Relaxed structures: Fm-3m TbN(100) on Fd-3m Si(100)

5 cells of TbN(100) on 4 of Si(100), with [031] along [011]; the film is strained by −1.2% and −1.2% in the plane and +0.7% along its normal. The learned potential PET-MAD placed the film on the substrate, for up to three pairs of terminations. DFT then relaxed up to 6 Å on each side of the interface, with the rest of the substrate held and the rest of the film rigid, and the same atoms of each slab alone.

The interface (8 H, 45 N, 68 Si and 45 Tb atoms), relaxed in r2SCAN+rVV10:
166
Lattice="7.6806 0 0 0 7.6806 0 0 0 60.48" pbc="T T F"
H 1.923 1.66 7.784
H 5.763 1.66 7.784
H 1.923 5.5 7.784
H 5.763 5.5 7.784
H 1.915 3.691 8.934
H 5.755 3.691 8.934
H 1.915 7.531 8.934
H 5.755 7.531 8.934
Si 1.92 2.223 9.158
Si 5.76 2.223 9.158
Si 1.92 6.063 9.158
Si 5.76 6.063 9.158
Si 3.839 1.895 10.449
Si 7.679 1.895 10.449
Si 3.839 5.736 10.449
Si 7.679 5.736 10.449
Si 0 3.818 11.806
Si 3.841 3.818 11.806
Si 0 7.658 11.806
Si 3.841 7.658 11.806
Si 1.92 0.002 13.162
Si 5.76 0.002 13.162
Si 1.92 3.842 13.162
Si 5.76 3.842 13.162
Si 1.92 1.92 14.516
Si 5.76 1.92 14.516
Si 1.92 5.76 14.516
Si 5.76 5.76 14.516
Si 0 1.92 15.874
Si 3.84 1.92 15.874
Si 0 5.76 15.874
Si 3.84 5.76 15.874
Si 0 0 17.232
Si 3.84 0 17.232
Si 0 3.84 17.232
Si 3.84 3.84 17.232
Si 1.92 0 18.59
Si 5.76 0 18.59
Si 1.92 3.84 18.59
Si 5.76 3.84 18.59
Si 1.92 1.92 19.947
Si 5.76 1.92 19.947
Si 1.92 5.76 19.947
Si 5.76 5.76 19.947
Si 0 1.92 21.305
Si 3.84 1.92 21.305
Si 0 5.76 21.305
Si 3.84 5.76 21.305
Si 0 0 22.663
Si 3.84 0 22.663
Si 0 3.84 22.663
Si 3.84 3.84 22.663
Si 1.92 0 24.021
Si 5.76 0 24.021
Si 1.92 3.84 24.021
Si 5.76 3.84 24.021
Si 1.92 1.92 25.378
Si 5.76 1.92 25.378
Si 1.92 5.76 25.378
Si 5.76 5.76 25.378
Si 3.879 1.879 26.693
Si 7.642 5.796 26.693
Si 7.635 1.903 26.799
Si 3.885 5.772 26.799
Si 3.931 3.751 28.054
Si 7.589 3.923 28.054
Si 3.931 0.062 28.168
Si 7.589 7.612 28.168
Si 1.919 3.837 29.195
Si 1.92 7.677 29.332
Si 5.76 3.833 29.612
Si 5.76 7.675 29.776
Si 1.506 1.984 30.478
Si 2.331 5.689 30.479
Si 6.729 2.045 30.964
Si 4.793 5.621 30.963
N 6.513 2.258 32.752
N 5.013 5.402 32.75
Tb 4.042 2.999 32.88
Tb 7.486 4.658 32.877
Tb 5.764 7.669 33.063
Tb 1.193 1.455 33.174
Tb 2.656 6.197 33.176
N 3.486 0.748 33.268
N 1.925 3.831 33.302
N 0.358 6.91 33.268
Tb 6.527 2.317 35.526
N 4.266 3.081 35.456
Tb 1.923 3.827 35.547
N 7.262 4.574 35.457
Tb 5.001 5.338 35.528
N 5.763 7.668 35.481
Tb 3.485 0.769 35.563
N 1.125 1.533 35.572
N 2.721 6.123 35.573
Tb 0.363 6.886 35.563
N 3.46 0.756 38.004
Tb 1.155 1.524 38.004
N 6.532 2.292 38.004
Tb 4.228 3.06 38.004
N 1.923 3.828 38.004
Tb 7.3 4.596 38.004
N 4.996 5.364 38.004
Tb 2.691 6.132 38.004
N 0.387 6.9 38.004
Tb 5.764 7.668 38.004
Tb 3.46 0.756 40.48
N 1.155 1.524 40.48
Tb 6.532 2.292 40.48
N 4.228 3.06 40.48
Tb 1.923 3.828 40.48
N 7.3 4.596 40.48
Tb 4.996 5.364 40.48
N 2.691 6.132 40.48
Tb 0.387 6.9 40.48
N 5.764 7.668 40.48
N 3.46 0.756 42.956
Tb 1.155 1.524 42.956
N 6.532 2.292 42.956
Tb 4.228 3.06 42.956
N 1.923 3.828 42.956
Tb 7.3 4.596 42.956
N 4.996 5.364 42.956
Tb 2.691 6.132 42.956
N 0.387 6.9 42.956
Tb 5.764 7.668 42.956
Tb 3.46 0.756 45.432
N 1.155 1.524 45.432
Tb 6.532 2.292 45.432
N 4.228 3.06 45.432
Tb 1.923 3.828 45.432
N 7.3 4.596 45.432
Tb 4.996 5.364 45.432
N 2.691 6.132 45.432
Tb 0.387 6.9 45.432
N 5.764 7.668 45.432
N 3.46 0.756 47.908
Tb 1.155 1.524 47.908
N 6.532 2.292 47.908
Tb 4.228 3.06 47.908
N 1.923 3.828 47.908
Tb 7.3 4.596 47.908
N 4.996 5.364 47.908
Tb 2.691 6.132 47.908
N 0.387 6.9 47.908
Tb 5.764 7.668 47.908
Tb 3.462 0.754 50.362
N 1.153 1.522 50.378
Tb 6.534 2.291 50.362
N 4.225 3.058 50.378
Tb 1.926 3.827 50.362
N 7.297 4.594 50.378
Tb 4.998 5.363 50.362
N 2.689 6.13 50.378
Tb 0.39 6.899 50.362
N 5.761 7.667 50.378
N 3.457 0.751 52.713
N 6.529 2.288 52.713
N 1.921 3.824 52.713
N 4.993 5.36 52.713
N 0.385 6.896 52.713
Tb 1.155 1.52 52.753
Tb 4.227 3.056 52.753
Tb 7.299 4.592 52.753
Tb 2.691 6.128 52.753
Tb 5.763 7.664 52.753

The strained slab of Fm-3m TbN(100) alone (45 N and 45 Tb atoms), relaxed in r2SCAN+rVV10:
90
Lattice="7.6806 0 0 0 7.6806 0 0 0 33.6" pbc="T T F"
N 3.459 0.751 7.03
Tb 1.157 1.518 6.97
N 6.531 2.287 7.03
Tb 4.229 3.054 6.97
N 1.923 3.823 7.03
Tb 7.301 4.59 6.97
N 4.995 5.359 7.03
Tb 2.692 6.126 6.97
N 0.387 6.895 7.03
Tb 5.765 7.662 6.97
Tb 3.46 0.75 9.379
N 1.156 1.518 9.353
Tb 6.533 2.286 9.379
N 4.228 3.054 9.353
Tb 1.924 3.822 9.379
N 7.301 4.59 9.353
Tb 4.997 5.358 9.379
N 2.692 6.126 9.353
Tb 0.388 6.894 9.379
N 5.764 7.663 9.353
N 3.461 0.751 11.85
Tb 1.156 1.519 11.85
N 6.533 2.287 11.85
Tb 4.229 3.055 11.85
N 1.924 3.823 11.85
Tb 7.301 4.591 11.85
N 4.997 5.359 11.85
Tb 2.692 6.127 11.85
N 0.388 6.895 11.85
Tb 5.765 7.663 11.85
Tb 3.461 0.751 14.326
N 1.156 1.519 14.326
Tb 6.533 2.287 14.326
N 4.229 3.055 14.326
Tb 1.924 3.823 14.326
N 7.301 4.591 14.326
Tb 4.997 5.359 14.326
N 2.692 6.127 14.326
Tb 0.388 6.895 14.326
N 5.765 7.663 14.326
N 3.461 0.751 16.802
Tb 1.156 1.519 16.802
N 6.533 2.287 16.802
Tb 4.229 3.055 16.802
N 1.924 3.823 16.802
Tb 7.301 4.591 16.802
N 4.997 5.359 16.802
Tb 2.692 6.127 16.802
N 0.388 6.895 16.802
Tb 5.765 7.663 16.802
Tb 3.461 0.751 19.277
N 1.156 1.519 19.277
Tb 6.533 2.287 19.277
N 4.229 3.055 19.277
Tb 1.924 3.823 19.277
N 7.301 4.591 19.277
Tb 4.997 5.359 19.277
N 2.692 6.127 19.277
Tb 0.388 6.895 19.277
N 5.765 7.663 19.277
N 3.461 0.751 21.753
Tb 1.156 1.519 21.753
N 6.533 2.287 21.753
Tb 4.229 3.055 21.753
N 1.924 3.823 21.753
Tb 7.301 4.591 21.753
N 4.997 5.359 21.753
Tb 2.692 6.127 21.753
N 0.388 6.895 21.753
Tb 5.765 7.663 21.753
Tb 3.463 0.75 24.208
N 1.153 1.517 24.224
Tb 6.535 2.286 24.208
N 4.226 3.053 24.224
Tb 1.927 3.822 24.208
N 7.298 4.589 24.224
Tb 4.999 5.358 24.208
N 2.69 6.125 24.224
Tb 0.391 6.894 24.208
N 5.762 7.662 24.224
N 3.458 0.747 26.559
Tb 1.156 1.515 26.599
N 6.53 2.283 26.559
Tb 4.228 3.051 26.599
N 1.922 3.819 26.559
Tb 7.3 4.587 26.599
N 4.994 5.355 26.559
Tb 2.692 6.123 26.599
N 0.386 6.891 26.559
Tb 5.764 7.659 26.599
